Relaxed structures from a DFT study of the aqueous cleavage of the Si-N bond of Si(NHSiH3)2(OH)-NHSiH3 (a cluster model of silicon nitride) by water (helped by F⁻); 3 further explicit waters

They can include metastable forms and fragments. Learned potentials proposed many of the starting structures.

The reactants' complex (1 F, 21 H, 3 N, 5 O and 4 Si atoms, charge -1, singlet), relaxed in B3LYP-D4 in a continuum of water:
34
pbc="F F F"
O -0.512 -1.687 -0.603
Si 0.538 -0.642 0.12
N 2.095 -0.906 -0.55
Si 3.107 0.31 -1.245
N 0.085 0.984 -0.194
Si -0.014 2.267 0.952
N 0.613 -0.869 1.82
Si 2.033 -1.042 2.781
O -3.497 0.821 -0.979
F -2.891 -1.42 0.181
O -0.518 -1.341 -3.326
O -2.382 -0.695 2.645
O -1.501 1.272 -2.885
H -1.48 -1.619 -0.305
H 2.447 -1.863 -0.593
H 4.4 -0.329 -1.595
H 2.535 0.907 -2.482
H 3.367 1.426 -0.3
H -0.314 1.182 -1.118
H -1.127 2.108 1.93
H 1.238 2.393 1.739
H -0.247 3.532 0.209
H -0.287 -0.898 2.311
H 2.77 -2.307 2.511
H 2.996 0.069 2.562
H 1.624 -1.042 4.208
H -3.276 -0.036 -0.516
H -3.392 1.505 -0.301
H -0.49 -1.547 -2.36
H 0.41 -1.328 -3.603
H -2.607 -0.961 1.713
H -2.336 0.272 2.619
H -1.16 0.378 -3.108
H -2.225 1.107 -2.237

The products' complex (1 F, 21 H, 3 N, 5 O and 4 Si atoms, charge -1, singlet), relaxed in B3LYP-D4 in a continuum of water:
34
pbc="F F F"
O 0.052 -2.2 0.962
Si -0.844 -0.828 1.105
N -1.958 -0.936 2.401
Si -3.685 -0.992 2.34
N 0.224 0.493 1.354
Si -0.084 1.986 2.155
N 1.005 1.807 -2.016
Si -0.164 3.062 -1.735
O 3.078 -4.09 -2.074
F 1.624 -2.148 -1.094
O -1.816 -0.648 -0.217
O 2.824 0.011 -0.181
O -0.206 -0.722 -2.408
H 0.685 -2.242 0.191
H -1.557 -0.961 3.339
H -4.179 -1.132 3.732
H -4.185 -2.14 1.538
H -4.273 0.24 1.751
H 1.16 0.39 0.943
H 0.77 3.047 1.559
H -1.51 2.37 2.014
H 0.214 1.947 3.615
H 1.648 1.97 -2.793
H -0.784 3.383 -3.044
H 0.393 4.32 -1.164
H -1.193 2.554 -0.8
H 3.353 -3.799 -2.955
H 2.526 -3.343 -1.721
H 1.55 1.476 -1.215
H -1.33 -0.659 -1.084
H 2.436 -0.832 -0.534
H 3.545 -0.268 0.401
H 0.192 0.186 -2.354
H 0.489 -1.305 -2.014

An intermediate (1 F, 21 H, 3 N, 5 O and 4 Si atoms, charge -1, singlet), relaxed in B3LYP-D4 in a continuum of water:
34
pbc="F F F"
O -0.485 2.137 0.454
Si -0.285 0.353 0.469
N -0.548 0.245 2.194
Si -0.527 1.555 3.303
N -1.627 0.118 -0.639
Si -2.663 -1.251 -0.734
N 1.385 0.587 -0.102
Si 2.698 -0.417 0.426
O 0.635 -2.38 -2.182
F -0.05 -3.083 2.141
O 0.014 -1.475 0.423
O -0.1 2.957 -2.188
O 1.093 0.293 -2.862
H -1.399 2.42 0.598
H -0.537 -0.681 2.617
H 0.723 2.365 3.273
H -1.657 2.509 3.134
H -0.642 0.981 4.673
H -2.03 0.969 -1.027
H -3.026 -1.816 0.595
H -2.131 -2.383 -1.54
H -3.924 -0.812 -1.394
H 0.224 -1.853 -0.46
H 2.848 -1.646 -0.39
H 3.946 0.379 0.263
H 2.616 -0.827 1.852
H 0.262 2.146 -2.591
H 0.786 -1.483 -2.562
H -0.017 -2.354 1.349
H -0.213 -2.665 -2.555
H -0.231 2.709 -1.241
H 1.648 1.573 -0.129
H 1.954 0.427 -3.286
H 1.263 0.401 -1.882

An intermediate (1 F, 21 H, 3 N, 5 O and 4 Si atoms, charge -1, singlet), relaxed in B3LYP-D4 in a continuum of water:
34
pbc="F F F"
O -0.953 1.833 -1.489
Si -0.168 0.438 -0.812
N -1.047 0.45 0.706
Si -2.296 1.583 1.094
N 1.371 1.231 -0.943
Si 1.66 2.788 -1.631
N 0.846 -1.236 -0.098
Si 1.596 -2.292 -1.325
O -2.395 -2.631 -0.721
F -1.064 -2.378 1.538
O -0.713 -0.67 -1.978
O 0.536 -1.692 3.514
O 1.015 1 2.654
H -1.833 1.716 -1.869
H -1.154 -0.46 1.171
H -1.768 2.963 1.226
H -3.427 1.621 0.127
H -2.857 1.177 2.411
H 2.203 0.784 -0.566
H 1.001 3.911 -0.914
H 3.13 3.015 -1.535
H 1.295 2.894 -3.067
H 1.537 -0.922 0.591
H 2.726 -3.011 -0.685
H 2.123 -1.479 -2.44
H 0.596 -3.273 -1.788
H -0.079 -1.977 2.789
H -1.947 -2.591 0.164
H -1.171 -0.271 -2.731
H -1.886 -1.988 -1.254
H 0.776 -0.774 3.273
H 0.163 -1.786 0.468
H 1.849 1.131 2.177
H 0.336 0.897 1.943
